Relaxed structures from a DFT study of Sc substituting for Al at the coincidence interface of Al3Sc(111) with N-terminated TiN(111)

They can include metastable forms and reference structures, such as a clean host or a free molecule. Learned potentials proposed many of the starting structures, and made any amorphous part.

A periodic cell (Al53N48Sc19Ti36), relaxed in r2SCAN with the first 36 atoms held:
156
Lattice="8.6688 5.0049 0 -8.6688 5.0049 0 2.8896 -1.6683 21.8474" pbc="T T T"
Ti 1.438 -0.829 17.757
Ti -2.889 1.67 17.79
Ti -0.014 1.67 17.79
Ti 2.89 1.67 17.79
Ti 5.765 1.67 17.79
Ti -4.341 4.185 17.79
Ti -1.451 4.177 17.757
Ti 1.438 4.185 17.79
Ti 4.328 4.176 17.757
Ti 7.218 4.185 17.79
Ti 0.001 6.675 17.79
Ti 2.876 6.675 17.79
N 0.024 -0.012 19.089
N 2.853 -0.012 19.089
N -1.451 2.543 19.089
N 4.328 2.543 19.089
N -2.866 4.993 19.089
N -0.037 4.993 19.089
N 2.913 4.993 19.089
N 5.742 4.993 19.089
N 1.438 7.548 19.089
N -4.341 2.508 19.23
N 1.438 2.508 19.23
N 7.218 2.508 19.23
Al 1.438 0.788 20.223
Al -5.83 3.368 20.223
Al -2.852 3.368 20.223
Al -0.051 3.368 20.223
Al 2.928 3.368 20.223
Al 5.728 3.368 20.223
Al 8.707 3.368 20.223
Al -1.451 5.793 20.223
Al 4.328 5.793 20.223
Sc -1.451 0.84 20.412
Sc 4.328 0.84 20.412
Sc 1.438 5.845 20.412
Sc -1.446 0.837 0.819
Al 1.443 0.827 0.832
Al -5.791 3.346 0.833
Al -2.881 3.346 0.833
Al -0.013 3.348 0.831
Al 2.898 3.346 0.833
Al 5.768 3.346 0.832
Sc -4.336 5.843 0.815
Al -1.446 5.831 0.833
Sc 1.444 5.843 0.819
Al 4.334 5.833 0.833
Al 0.008 8.35 0.833
Al -2.882 1.666 3.201
Al -0.003 1.666 3.195
Al 2.896 1.667 3.193
Sc -7.225 4.171 3.178
Al -4.332 4.174 3.195
Sc -1.441 4.17 3.18
Al 1.447 4.179 3.196
Sc 4.336 4.173 3.178
Al 7.225 4.175 3.2
Al -2.888 6.673 3.194
Al 0.009 6.672 3.202
Al 2.889 6.675 3.199
Al 0 0.004 5.547
Sc 1.443 2.507 5.547
Al 4.339 2.501 5.537
Al -5.773 5.007 5.537
Al -2.878 5.001 5.534
Al 2.889 5.008 5.548
Sc -4.328 2.504 5.573
Al -1.439 2.494 5.553
Al 0.013 5.008 5.554
Al 5.788 5.007 5.553
Sc -1.439 7.507 5.573
Al 1.451 7.504 5.551
Al 1.464 0.821 7.887
Al -5.759 3.335 7.931
Al -2.879 3.316 7.925
Al 0.035 3.32 7.941
Al 2.914 3.332 7.886
Al 5.794 3.325 7.931
Sc -4.269 5.806 7.87
Al -1.418 5.846 7.926
Sc 1.458 5.849 7.944
Sc 7.227 5.829 7.944
Al 4.341 5.851 7.915
Al -0.004 8.335 7.915
Sc -1.441 4.173 10.205
Sc 4.345 4.217 10.21
Sc 1.414 9.152 10.211
Sc 2.883 1.677 10.324
Al -0.071 1.643 10.405
Al -2.851 1.658 10.399
Al -4.324 4.214 10.386
Al 7.212 4.225 10.402
Al 1.435 4.253 10.405
Al -2.916 6.65 10.385
Al 0.033 6.65 10.398
Al 2.841 6.663 10.4
N -4.337 2.509 11.394
N 7.223 2.511 11.394
N -1.462 2.475 11.539
N 1.359 2.558 11.478
N -2.917 5.025 11.534
N 0.019 5.041 11.539
N 2.854 5.045 11.546
N 5.81 5.041 11.543
N 8.62 5.023 11.547
N 1.434 7.471 11.543
N 2.909 -0.033 11.551
N 4.377 2.509 11.552
Ti 1.444 0.838 12.815
Ti 4.319 0.847 12.84
Ti -0.002 3.342 12.838
Ti 2.888 3.341 12.814
Ti 5.751 3.342 12.83
Ti 8.669 3.348 12.838
Ti -5.794 3.363 12.829
Ti -2.889 3.352 12.835
Ti -1.456 5.837 12.835
Ti 4.327 5.838 12.838
Ti -1.454 0.843 12.872
Ti 1.436 5.847 12.871
N 1.436 -0.827 14.057
N -2.904 1.68 14.069
N -0.004 1.678 14.074
N 2.876 1.679 14.065
N 5.777 1.678 14.07
N -4.341 4.173 14.07
N -1.459 4.181 14.057
N 1.437 4.173 14.076
N 4.327 4.18 14.057
N 7.217 4.172 14.07
N -0.015 6.685 14.069
N 2.887 6.683 14.07
Ti -0.002 0.01 15.317
Ti 2.883 0.004 15.313
Ti -1.46 2.515 15.317
Ti 1.435 2.511 15.314
Ti 4.33 2.51 15.313
Ti 7.223 2.513 15.318
Ti -2.903 5.015 15.316
Ti -0.015 5.017 15.317
Ti 2.882 5.006 15.316
Ti 5.778 5.015 15.317
Ti 1.438 7.508 15.317
Ti 4.327 7.508 15.318
N -1.448 0.843 16.572
N 1.441 0.849 16.557
N 4.324 0.843 16.571
N -5.78 3.339 16.557
N -2.905 3.342 16.557
N -0.001 3.34 16.557
N 2.878 3.336 16.558
N 5.779 3.341 16.557
N 8.659 3.341 16.556
N 1.438 5.842 16.572
N 4.328 5.85 16.556
N -1.455 5.854 16.557

A periodic cell (Al53N48Sc19Ti36), relaxed in r2SCAN with the first 36 atoms held:
156
Lattice="8.6688 5.0049 0 -8.6688 5.0049 0 2.8896 -1.6683 21.8474" pbc="T T T"
Ti 1.438 -0.829 17.757
Ti -2.889 1.67 17.79
Ti -0.014 1.67 17.79
Ti 2.89 1.67 17.79
Ti 5.765 1.67 17.79
Ti -4.341 4.185 17.79
Ti -1.451 4.177 17.757
Ti 1.438 4.185 17.79
Ti 4.328 4.176 17.757
Ti 7.218 4.185 17.79
Ti 0.001 6.675 17.79
Ti 2.876 6.675 17.79
N 0.024 -0.012 19.089
N 2.853 -0.012 19.089
N -1.451 2.543 19.089
N 4.328 2.543 19.089
N -2.866 4.993 19.089
N -0.037 4.993 19.089
N 2.913 4.993 19.089
N 5.742 4.993 19.089
N 1.438 7.548 19.089
N -4.341 2.508 19.23
N 1.438 2.508 19.23
N 7.218 2.508 19.23
Al 1.438 0.788 20.223
Al -5.83 3.368 20.223
Al -2.852 3.368 20.223
Al -0.051 3.368 20.223
Al 2.928 3.368 20.223
Al 5.728 3.368 20.223
Al 8.707 3.368 20.223
Al -1.451 5.793 20.223
Al 4.328 5.793 20.223
Sc -1.451 0.84 20.412
Sc 4.328 0.84 20.412
Sc 1.438 5.845 20.412
Sc -1.447 0.839 0.816
Al 1.448 0.821 0.826
Al -5.79 3.345 0.831
Al -2.881 3.346 0.831
Al -0.013 3.348 0.828
Al 2.905 3.347 0.827
Al 5.77 3.348 0.833
Sc -4.331 5.841 0.812
Al -1.444 5.832 0.83
Sc 1.444 5.843 0.816
Al 4.334 5.829 0.831
Al 0.011 8.352 0.83
Al -2.881 1.667 3.202
Al -0.007 1.666 3.183
Al 2.911 1.66 3.169
Sc -7.221 4.173 3.18
Al -4.328 4.172 3.192
Sc -1.442 4.173 3.171
Al 1.447 4.184 3.183
Sc 4.336 4.174 3.18
Al 7.224 4.176 3.193
Al -2.882 6.674 3.191
Al 0.009 6.674 3.201
Al 2.89 6.678 3.191
Al -0.003 0.019 5.55
Sc 1.502 2.477 5.481
Al 4.364 2.49 5.541
Al -5.747 4.996 5.541
Al 2.879 5.005 5.549
Al 5.784 5.009 5.547
Al 1.448 7.51 5.545
Al -1.43 2.496 5.555
Al -2.869 4.998 5.552
Al 0.019 5.004 5.556
Sc -1.437 7.526 5.567
Sc 4.328 7.501 5.566
Al 1.482 0.778 7.875
Al -5.743 3.35 7.932
Al -2.869 3.32 7.917
Al 2.962 3.343 7.873
Al 5.79 3.311 7.929
Sc -4.302 5.829 7.936
Al -1.416 5.838 7.921
Sc 7.188 5.771 7.946
Sc 1.493 5.913 7.946
Al 4.346 5.858 7.928
Al -0.004 8.332 7.925
Sc 0.118 3.272 7.962
Sc -1.459 4.183 10.227
Sc 4.329 4.19 10.209
Sc 1.43 9.179 10.21
Al -2.85 1.652 10.398
Al -0.049 1.706 10.417
Al 2.926 1.653 10.397
Al -4.344 4.226 10.4
Al 1.392 4.205 10.417
Al 7.214 4.227 10.404
Al -2.935 6.66 10.399
Al 0.039 6.653 10.397
Al 2.84 6.661 10.402
N -4.342 2.511 11.394
N 7.218 2.515 11.394
N -0.04 0.041 11.521
N 2.914 0.027 11.527
N 1.458 2.502 11.46
N 4.329 2.477 11.527
N 2.84 5.027 11.521
N 5.799 5.03 11.54
N 1.438 7.487 11.54
N -1.47 2.479 11.557
N -2.933 5.035 11.553
N 0.013 5.047 11.556
Ti 1.438 0.832 12.834
Ti 2.892 3.349 12.833
Ti 5.761 3.349 12.837
Ti 8.664 3.348 12.831
Ti -5.796 3.351 12.836
Ti -2.897 3.351 12.838
Ti -1.457 5.844 12.838
Ti 4.325 5.844 12.834
Ti 4.317 0.849 12.867
Ti -0.017 3.351 12.85
Ti 7.214 5.844 12.867
Ti 1.438 5.852 12.867
N 1.435 -0.827 14.056
N -2.904 1.68 14.069
N -0.004 1.678 14.071
N 2.873 1.681 14.072
N 5.773 1.681 14.071
N -4.346 4.174 14.072
N -1.455 4.181 14.058
N 1.437 4.174 14.071
N 4.327 4.181 14.056
N 7.216 4.172 14.069
N -0.014 6.686 14.069
N 2.886 6.685 14.069
Ti -0.008 0.009 15.313
Ti 2.882 0.007 15.317
Ti -4.344 2.507 15.315
Ti -1.456 2.51 15.316
Ti 1.438 2.51 15.314
Ti 4.327 2.51 15.316
Ti 7.217 2.514 15.315
Ti -2.897 5.013 15.311
Ti -0.009 5.016 15.317
Ti 2.882 5.012 15.313
Ti 5.771 5.012 15.312
Ti 1.439 7.516 15.311
N -1.452 0.84 16.571
N 1.438 0.848 16.557
N 4.327 0.841 16.571
N -5.78 3.34 16.558
N -2.903 3.341 16.558
N -0.002 3.341 16.555
N 2.877 3.34 16.558
N 5.778 3.341 16.558
N 8.657 3.341 16.556
N 1.438 5.847 16.571
N -1.452 5.854 16.557
N 4.327 5.853 16.556

A periodic cell (Al53N48Sc19Ti36), relaxed in r2SCAN with the first 36 atoms held:
156
Lattice="8.6688 5.0049 0 -8.6688 5.0049 0 2.8896 -1.6683 21.8474" pbc="T T T"
Ti 1.438 -0.829 17.757
Ti -2.889 1.67 17.79
Ti -0.014 1.67 17.79
Ti 2.89 1.67 17.79
Ti 5.765 1.67 17.79
Ti -4.341 4.185 17.79
Ti -1.451 4.177 17.757
Ti 1.438 4.185 17.79
Ti 4.328 4.176 17.757
Ti 7.218 4.185 17.79
Ti 0.001 6.675 17.79
Ti 2.876 6.675 17.79
N 0.024 -0.012 19.089
N 2.853 -0.012 19.089
N -1.451 2.543 19.089
N 4.328 2.543 19.089
N -2.866 4.993 19.089
N -0.037 4.993 19.089
N 2.913 4.993 19.089
N 5.742 4.993 19.089
N 1.438 7.548 19.089
N -4.341 2.508 19.23
N 1.438 2.508 19.23
N 7.218 2.508 19.23
Al 1.438 0.788 20.223
Al -5.83 3.368 20.223
Al -2.852 3.368 20.223
Al -0.051 3.368 20.223
Al 2.928 3.368 20.223
Al 5.728 3.368 20.223
Al 8.707 3.368 20.223
Al -1.451 5.793 20.223
Al 4.328 5.793 20.223
Sc -1.451 0.84 20.412
Sc 4.328 0.84 20.412
Sc 1.438 5.845 20.412
Sc -1.447 0.837 0.819
Al 1.443 0.827 0.832
Al -5.791 3.346 0.833
Al -2.881 3.346 0.833
Al -0.013 3.348 0.831
Al 2.898 3.347 0.833
Al 5.768 3.346 0.832
Sc -4.336 5.843 0.815
Al -1.446 5.831 0.833
Sc 1.444 5.843 0.819
Al 4.334 5.833 0.833
Al 0.008 8.35 0.833
Al -2.882 1.666 3.201
Al -0.003 1.666 3.195
Al 2.896 1.667 3.193
Sc -7.225 4.171 3.178
Al -4.332 4.174 3.195
Sc -1.441 4.17 3.18
Al 1.447 4.179 3.196
Sc 4.336 4.173 3.178
Al 7.225 4.175 3.2
Al -2.888 6.673 3.194
Al 0.009 6.672 3.202
Al 2.889 6.675 3.199
Al 0 0.004 5.547
Sc 1.443 2.507 5.547
Al 4.338 2.501 5.537
Al -5.773 5.007 5.537
Al -2.878 5.001 5.534
Al 2.889 5.008 5.548
Sc -4.328 2.504 5.573
Al -1.439 2.494 5.553
Al 0.013 5.008 5.554
Al 5.788 5.007 5.553
Sc -1.439 7.507 5.573
Al 1.451 7.504 5.551
Al 1.464 0.821 7.887
Al -5.759 3.336 7.931
Al -2.879 3.316 7.926
Al 0.035 3.32 7.941
Al 2.914 3.332 7.886
Al 5.794 3.325 7.931
Sc -4.269 5.806 7.87
Al -1.418 5.846 7.926
Sc 1.458 5.849 7.944
Sc 7.227 5.829 7.944
Al 4.341 5.851 7.915
Al -0.004 8.335 7.915
Sc -1.441 4.173 10.205
Sc 4.345 4.217 10.21
Sc 1.414 9.152 10.211
Sc 2.883 1.677 10.324
Al -0.071 1.643 10.405
Al -2.851 1.658 10.399
Al -4.324 4.214 10.386
Al 7.212 4.226 10.402
Al 1.435 4.253 10.405
Al -2.916 6.65 10.385
Al 0.033 6.65 10.398
Al 2.841 6.663 10.4
N -4.337 2.509 11.394
N 7.223 2.511 11.394
N -1.462 2.475 11.539
N 1.359 2.558 11.478
N -2.917 5.025 11.534
N 0.019 5.041 11.539
N 2.854 5.045 11.546
N 5.81 5.041 11.543
N 8.62 5.023 11.547
N 1.434 7.471 11.543
N 2.909 -0.033 11.551
N 4.377 2.509 11.552
Ti 1.444 0.839 12.815
Ti 4.319 0.847 12.84
Ti -0.002 3.342 12.838
Ti 2.888 3.341 12.814
Ti 5.751 3.343 12.83
Ti 8.669 3.348 12.838
Ti -5.794 3.363 12.829
Ti -2.889 3.352 12.835
Ti -1.456 5.837 12.835
Ti 4.327 5.838 12.838
Ti -1.454 0.843 12.872
Ti 1.436 5.847 12.871
N 1.436 -0.827 14.057
N -2.904 1.68 14.069
N -0.004 1.678 14.074
N 2.876 1.679 14.065
N 5.777 1.678 14.07
N -4.341 4.173 14.07
N -1.459 4.182 14.057
N 1.437 4.174 14.076
N 4.327 4.18 14.057
N 7.217 4.172 14.07
N -0.015 6.685 14.069
N 2.887 6.683 14.07
Ti -0.002 0.01 15.317
Ti 2.883 0.004 15.313
Ti -1.46 2.515 15.317
Ti 1.435 2.511 15.314
Ti 4.33 2.51 15.313
Ti 7.223 2.513 15.318
Ti -2.903 5.015 15.316
Ti -0.015 5.017 15.317
Ti 2.882 5.006 15.316
Ti 5.778 5.015 15.317
Ti 1.438 7.509 15.317
Ti 4.327 7.508 15.318
N -1.448 0.843 16.572
N 1.441 0.849 16.557
N 4.324 0.843 16.571
N -5.78 3.339 16.557
N -2.905 3.342 16.557
N -0.001 3.34 16.557
N 2.878 3.336 16.558
N 5.779 3.341 16.557
N 8.659 3.341 16.556
N 1.438 5.842 16.572
N 4.328 5.85 16.556
N -1.455 5.854 16.557

A periodic cell (Al54N48Sc18Ti36), relaxed in r2SCAN with the first 36 atoms held:
156
Lattice="8.6688 5.0049 0 -8.6688 5.0049 0 2.8896 -1.6683 21.8474" pbc="T T T"
Ti 1.438 -0.829 17.757
Ti -2.889 1.67 17.79
Ti -0.014 1.67 17.79
Ti 2.89 1.67 17.79
Ti 5.765 1.67 17.79
Ti -4.341 4.185 17.79
Ti -1.451 4.177 17.757
Ti 1.438 4.185 17.79
Ti 4.328 4.176 17.757
Ti 7.218 4.185 17.79
Ti 0.001 6.675 17.79
Ti 2.876 6.675 17.79
N 0.024 -0.012 19.089
N 2.853 -0.012 19.089
N -1.451 2.543 19.089
N 4.328 2.543 19.089
N -2.866 4.993 19.089
N -0.037 4.993 19.089
N 2.913 4.993 19.089
N 5.742 4.993 19.089
N 1.438 7.548 19.089
N -4.341 2.508 19.23
N 1.438 2.508 19.23
N 7.218 2.508 19.23
Al 1.438 0.788 20.223
Al -5.83 3.368 20.223
Al -2.852 3.368 20.223
Al -0.051 3.368 20.223
Al 2.928 3.368 20.223
Al 5.728 3.368 20.223
Al 8.707 3.368 20.223
Al -1.451 5.793 20.223
Al 4.328 5.793 20.223
Sc -1.451 0.84 20.412
Sc 4.328 0.84 20.412
Sc 1.438 5.845 20.412
Sc -1.456 0.841 0.825
Al 1.434 0.83 0.837
Al -5.799 3.351 0.838
Al -2.889 3.352 0.839
Al -0.022 3.352 0.83
Al 2.889 3.352 0.84
Al 5.761 3.351 0.839
Sc -4.343 5.847 0.835
Al -1.454 5.836 0.84
Sc 1.435 5.848 0.825
Al 4.325 5.837 0.837
Al 0.001 8.355 0.834
Al -2.897 1.677 3.21
Al -0.017 1.674 3.2
Al 2.881 1.675 3.219
Sc -7.237 4.18 3.188
Al -4.347 4.184 3.229
Sc -1.456 4.179 3.192
Al 1.434 4.187 3.2
Sc 4.323 4.179 3.189
Al 7.21 4.183 3.208
Al -2.905 6.68 3.229
Al -0.006 6.679 3.212
Al 2.876 6.686 3.206
Sc 1.391 2.537 5.541
Al -0.007 0.021 5.559
Al -1.474 2.514 5.571
Al 4.315 2.471 5.606
Al -5.759 5.042 5.608
Al -2.939 5.034 5.619
Al -0.023 5.028 5.572
Al 2.869 5.005 5.558
Al 5.773 5.004 5.567
Sc -1.43 7.534 5.581
Al 1.447 7.521 5.567
Sc 4.322 7.489 5.58
Sc -1.453 0.838 7.939
Al 1.485 0.833 7.886
Al 0.012 3.334 7.933
Al 2.914 3.31 7.887
Sc 1.438 5.854 7.939
Al 4.327 5.854 7.92
Al -0.012 8.345 7.918
Al 5.768 3.304 7.951
Al -5.751 3.371 7.952
Al -2.923 3.359 7.95
Al -4.27 5.814 8.031
Al -1.477 5.863 7.951
Sc -1.421 4.162 10.213
Sc 4.345 4.24 10.218
Sc 1.394 9.138 10.22
Sc 2.905 1.665 10.288
Al -0.061 1.643 10.398
Al -2.849 1.661 10.401
Al -4.326 4.165 10.375
Al 1.441 4.246 10.397
Al 7.211 4.223 10.403
Al 0.031 6.647 10.4
Al -2.876 6.674 10.375
Al 2.843 6.666 10.399
N 7.238 2.516 11.416
N 4.335 7.497 11.417
N 2.921 -0.043 11.519
N -1.459 2.472 11.541
N 4.392 2.503 11.521
N 1.37 2.552 11.457
N -2.926 5.029 11.484
N 0.023 5.04 11.54
N 2.853 5.042 11.543
N 5.816 5.039 11.546
N 8.622 5.025 11.544
N 1.438 7.466 11.545
Ti 1.456 0.836 12.802
Ti 4.323 0.844 12.825
Ti 0.006 3.338 12.835
Ti 2.896 3.331 12.801
Ti 5.749 3.337 12.826
Ti 8.669 3.346 12.843
Ti -5.791 3.366 12.826
Ti -2.888 3.358 12.828
Ti -1.46 5.832 12.83
Ti 4.328 5.838 12.844
Ti -1.451 0.841 12.871
Ti 1.439 5.845 12.87
N 1.437 -0.828 14.055
N -2.901 1.681 14.068
N 0.002 1.675 14.07
N 2.88 1.676 14.058
N 5.778 1.675 14.065
N -4.338 4.173 14.065
N -1.452 4.177 14.055
N 1.442 4.169 14.071
N 4.328 4.179 14.056
N 7.219 4.171 14.07
N -0.014 6.681 14.068
N 2.889 6.683 14.071
Ti 0.002 0.012 15.316
Ti 2.886 0.004 15.307
Ti -1.46 2.515 15.316
Ti 1.438 2.509 15.31
Ti 4.331 2.508 15.306
Ti 7.225 2.512 15.317
Ti -2.9 5.014 15.313
Ti -0.016 5.017 15.316
Ti 2.883 5.001 15.315
Ti 5.781 5.01 15.32
Ti 1.443 7.508 15.32
Ti 4.329 7.506 15.316
N -1.448 0.843 16.57
N 1.444 0.849 16.556
N 4.326 0.842 16.57
N -5.778 3.34 16.556
N -2.905 3.342 16.556
N 0 3.339 16.555
N 2.879 3.334 16.557
N 5.779 3.339 16.557
N 8.66 3.341 16.555
N 1.44 5.841 16.57
N 4.328 5.849 16.555
N -1.455 5.853 16.556

A slab (Al53N48Sc19Ti36), relaxed in r2SCAN with the first 36 atoms held:
156
Lattice="8.6688 5.0049 0 -8.6688 5.0049 0 0 0 33.49" pbc="T T F"
Ti -2.889 1.67 12.505
Ti -0.014 1.67 12.505
Ti 2.89 1.67 12.505
Ti -7.231 4.176 12.472
Ti -4.341 4.185 12.505
Ti -1.452 4.176 12.472
Ti 1.438 4.185 12.505
Ti 4.328 4.176 12.472
Ti 7.217 4.185 12.505
Ti -2.904 6.675 12.505
Ti 0.001 6.675 12.505
Ti 2.876 6.675 12.505
N -1.452 2.543 13.804
N 4.328 2.543 13.804
N -8.645 4.993 13.804
N -5.816 4.993 13.804
N -2.866 4.993 13.804
N -0.037 4.993 13.804
N 2.913 4.993 13.804
N 5.742 4.993 13.804
N 1.438 7.548 13.804
N -4.341 2.508 13.945
N 1.438 2.508 13.945
N -1.451 7.513 13.945
Al -5.83 3.368 14.939
Al -2.852 3.368 14.939
Al -0.051 3.368 14.939
Al 2.928 3.368 14.939
Al 5.728 3.368 14.939
Al -7.231 5.793 14.939
Al -1.451 5.793 14.939
Al 4.328 5.793 14.939
Al 0.038 8.373 14.939
Sc -1.452 0.84 15.127
Sc -4.341 5.845 15.127
Sc 1.438 5.845 15.127
Sc 2.881 1.675 5.234
N 0.023 0.023 6.543
N -4.349 2.521 6.495
N -1.436 2.509 6.494
N 1.52 2.461 6.455
N 4.245 2.461 6.454
N -2.925 5.027 6.542
N 0 4.997 6.494
N 2.883 4.976 6.543
N 5.765 4.997 6.494
N -5.786 5.105 6.455
N -1.467 7.514 6.495
N 1.446 7.526 6.494
Ti -0.01 3.344 7.341
Ti 5.776 3.344 7.34
Ti 2.883 8.343 7.34
Ti -2.886 3.332 7.362
Ti -1.438 5.841 7.362
Ti 7.204 5.841 7.36
Ti 1.434 5.858 7.36
Ti 4.332 5.858 7.362
Ti -0.016 8.337 7.362
Ti 1.379 0.805 7.54
Ti 2.883 3.41 7.54
Ti -4.282 5.81 7.535
N -2.896 1.674 8.832
N -0.001 1.677 8.84
N -7.224 4.179 8.838
N -4.347 4.18 8.84
N -1.437 4.168 8.83
N 1.438 4.17 8.84
N 4.328 4.17 8.838
N 7.203 4.168 8.833
N -2.902 6.682 8.84
N -0.006 6.679 8.832
N 2.883 6.695 8.832
N 2.883 1.674 8.902
Ti -1.443 2.496 10.044
Ti 0.007 5.007 10.044
Ti 5.763 5.006 10.043
Ti 1.436 7.522 10.043
Ti -4.338 2.519 10.051
Ti 1.44 2.507 10.095
Ti 4.327 2.503 10.088
Ti -5.783 5.012 10.087
Ti -2.877 4.999 10.067
Ti 2.881 5.037 10.068
Ti 8.639 4.999 10.068
Ti -1.46 7.504 10.051
N 1.43 0.84 11.29
N -2.897 3.333 11.281
N -0.007 3.342 11.283
N 2.878 3.349 11.289
N 5.782 3.342 11.283
N -4.333 5.84 11.304
N -1.445 5.849 11.281
N 7.21 5.844 11.296
N 1.435 5.851 11.296
N 4.331 5.856 11.282
N -0.015 8.338 11.282
N 2.888 8.339 11.284
Al -2.904 1.681 17.403
Al 0.005 1.681 17.399
Al 2.876 1.68 17.405
Sc -7.228 4.177 17.383
Al -4.34 4.166 17.401
Sc -1.45 4.177 17.389
Al 1.439 4.165 17.4
Sc 4.33 4.177 17.382
Al -2.887 6.685 17.401
Al -0.014 6.685 17.403
Al 2.895 6.686 17.399
Al -1.45 9.169 17.399
Sc -4.339 2.511 19.748
Sc -1.451 7.513 19.749
Al -0.008 0.008 19.766
Al -1.453 2.516 19.778
Sc 1.435 2.512 19.751
Al 4.33 2.515 19.775
Al -5.787 5.011 19.775
Al -2.894 5.012 19.778
Al -0.012 5.012 19.779
Al 2.883 5.014 19.767
Al 5.771 5.013 19.77
Al 1.439 7.518 19.771
Sc -1.454 0.841 22.132
Al 1.432 0.836 22.119
Al -5.776 3.344 22.137
Al 5.78 3.341 22.138
Al -2.889 3.354 22.141
Al -0.012 3.35 22.15
Al 2.886 3.357 22.118
Al -1.453 5.84 22.144
Al 4.329 5.849 22.126
Sc -4.348 5.854 22.14
Sc 1.439 5.854 22.133
Al -0.007 8.35 22.123
Sc 1.428 9.18 24.448
Al -2.885 1.685 24.528
Al -0.025 1.654 24.514
Al 2.878 1.681 24.504
Al -4.356 4.216 24.535
Al 1.451 4.213 24.514
Sc 4.329 4.194 24.451
Al 7.216 4.217 24.55
Al -2.933 6.679 24.542
Al -0.008 6.673 24.527
Sc -1.464 4.19 24.555
Al 2.856 6.67 24.55
Sc 1.453 2.51 26.805
Sc -4.296 2.551 26.841
Sc -1.458 7.469 26.841
Al -1.394 2.336 26.886
Al 4.291 2.542 26.933
Al -5.826 5.04 26.928
Al 0.177 5.06 26.887
Al 2.913 5.038 26.985
Al 5.795 4.992 27.008
Al 1.474 7.518 27.011
Al -0.009 9.99 26.988

A slab (Al53N48Sc19Ti36), relaxed in r2SCAN with the first 36 atoms held:
156
Lattice="8.6688 5.0049 0 -8.6688 5.0049 0 0 0 33.49" pbc="T T F"
Ti -2.889 1.67 12.505
Ti -0.014 1.67 12.505
Ti 2.89 1.67 12.505
Ti -7.231 4.176 12.472
Ti -4.341 4.185 12.505
Ti -1.452 4.176 12.472
Ti 1.438 4.185 12.505
Ti 4.328 4.176 12.472
Ti 7.217 4.185 12.505
Ti -2.904 6.675 12.505
Ti 0.001 6.675 12.505
Ti 2.876 6.675 12.505
N -1.452 2.543 13.804
N 4.328 2.543 13.804
N -8.645 4.993 13.804
N -5.816 4.993 13.804
N -2.866 4.993 13.804
N -0.037 4.993 13.804
N 2.913 4.993 13.804
N 5.742 4.993 13.804
N 1.438 7.548 13.804
N -4.341 2.508 13.945
N 1.438 2.508 13.945
N -1.451 7.513 13.945
Al -5.83 3.368 14.939
Al -2.852 3.368 14.939
Al -0.051 3.368 14.939
Al 2.928 3.368 14.939
Al 5.728 3.368 14.939
Al -7.231 5.793 14.939
Al -1.451 5.793 14.939
Al 4.328 5.793 14.939
Al 0.038 8.373 14.939
Sc -1.452 0.84 15.127
Sc -4.341 5.845 15.127
Sc 1.438 5.845 15.127
N -0.006 0.004 6.502
N -4.341 2.507 6.503
N -1.451 2.507 6.502
N 1.439 2.507 6.503
N 4.328 2.507 6.502
N -5.786 5.009 6.502
N -2.895 5.009 6.502
N -0.006 5.009 6.502
N 2.884 5.009 6.502
N 5.773 5.009 6.502
N -1.451 7.512 6.503
N 1.439 7.512 6.502
Ti -1.451 0.839 7.329
Ti 1.439 0.838 7.331
Ti -5.785 3.341 7.331
Ti -2.895 3.341 7.331
Ti -0.006 3.341 7.331
Ti 2.884 3.341 7.331
Ti 5.773 3.341 7.331
Ti -4.34 5.843 7.329
Ti -1.451 5.843 7.331
Ti 1.439 5.844 7.329
Ti 4.328 5.843 7.331
Ti -0.006 8.346 7.331
N -2.896 1.673 8.867
N -0.007 1.673 8.867
N 2.884 1.673 8.868
N -7.23 4.176 8.866
N -4.341 4.176 8.868
N -1.451 4.176 8.866
N 1.439 4.176 8.868
N 4.328 4.176 8.866
N 7.218 4.176 8.868
N -2.896 6.678 8.868
N -0.006 6.678 8.867
N 2.883 6.678 8.868
Ti -0.008 0.007 10.024
Ti -4.341 2.508 10.033
Ti -1.451 2.506 10.024
Ti 1.439 2.508 10.033
Ti 4.328 2.506 10.025
Ti -5.783 5.011 10.025
Ti -2.897 5.012 10.024
Ti -0.004 5.011 10.024
Ti 2.882 5.012 10.024
Ti 5.775 5.011 10.024
Ti -1.451 7.513 10.033
Ti 1.439 7.511 10.025
N -1.451 0.84 11.29
N 1.438 0.844 11.277
N -5.782 3.34 11.276
N -2.9 3.34 11.276
N -0.002 3.34 11.276
N 2.879 3.34 11.276
N 5.777 3.34 11.276
N -4.341 5.845 11.29
N -1.451 5.849 11.277
N 1.438 5.845 11.29
N 4.328 5.849 11.277
N -0.01 8.345 11.276
Al -2.906 1.683 17.402
Al 0.004 1.682 17.4
Al 2.874 1.682 17.404
Sc -7.231 4.177 17.383
Al -4.341 4.166 17.401
Sc -1.451 4.178 17.388
Al 1.439 4.165 17.399
Sc 4.329 4.178 17.382
Al -2.887 6.687 17.402
Al -0.016 6.686 17.402
Al 2.893 6.687 17.402
Al -1.452 9.17 17.401
Sc 1.436 2.511 19.749
Al -0.002 0.006 19.769
Sc -4.34 2.513 19.752
Al -1.452 2.514 19.774
Al 4.327 2.512 19.775
Al -5.787 5.013 19.774
Al -2.895 5.012 19.78
Al -0.01 5.011 19.774
Al 2.886 5.01 19.769
Al 5.771 5.01 19.771
Sc -1.452 7.513 19.753
Al 1.44 7.519 19.77
Sc -1.452 0.839 22.13
Al 1.437 0.843 22.129
Al 2.883 3.349 22.125
Al 5.768 3.342 22.13
Al -5.785 3.352 22.13
Al -2.893 3.352 22.144
Al -0.014 3.351 22.132
Al -1.455 5.844 22.147
Al 4.329 5.843 22.123
Sc 1.441 5.852 22.13
Al -0.001 8.352 22.122
Sc -4.344 5.852 22.151
Al -2.875 1.664 24.515
Al -0.03 1.662 24.528
Sc -7.239 4.183 24.459
Sc -1.447 4.179 24.503
Al 1.441 4.21 24.525
Sc 4.322 4.187 24.456
Al 7.213 4.2 24.509
Al -5.771 6.673 24.534
Al 0.02 6.672 24.519
Al 2.865 6.676 24.511
Al -4.335 4.226 24.583
Al -2.931 6.655 24.587
Sc 1.435 2.517 26.823
Sc 4.309 7.48 26.812
Sc -1.422 7.557 26.813
Al 5.795 5.015 26.946
Al -0.013 0.043 26.967
Al -1.47 2.398 26.964
Al 4.335 2.569 27
Al -5.827 4.983 26.999
Al 2.853 5.008 26.966
Al 0.084 5.095 26.966
Al 1.453 7.501 26.95
Sc -2.889 5.014 27.303
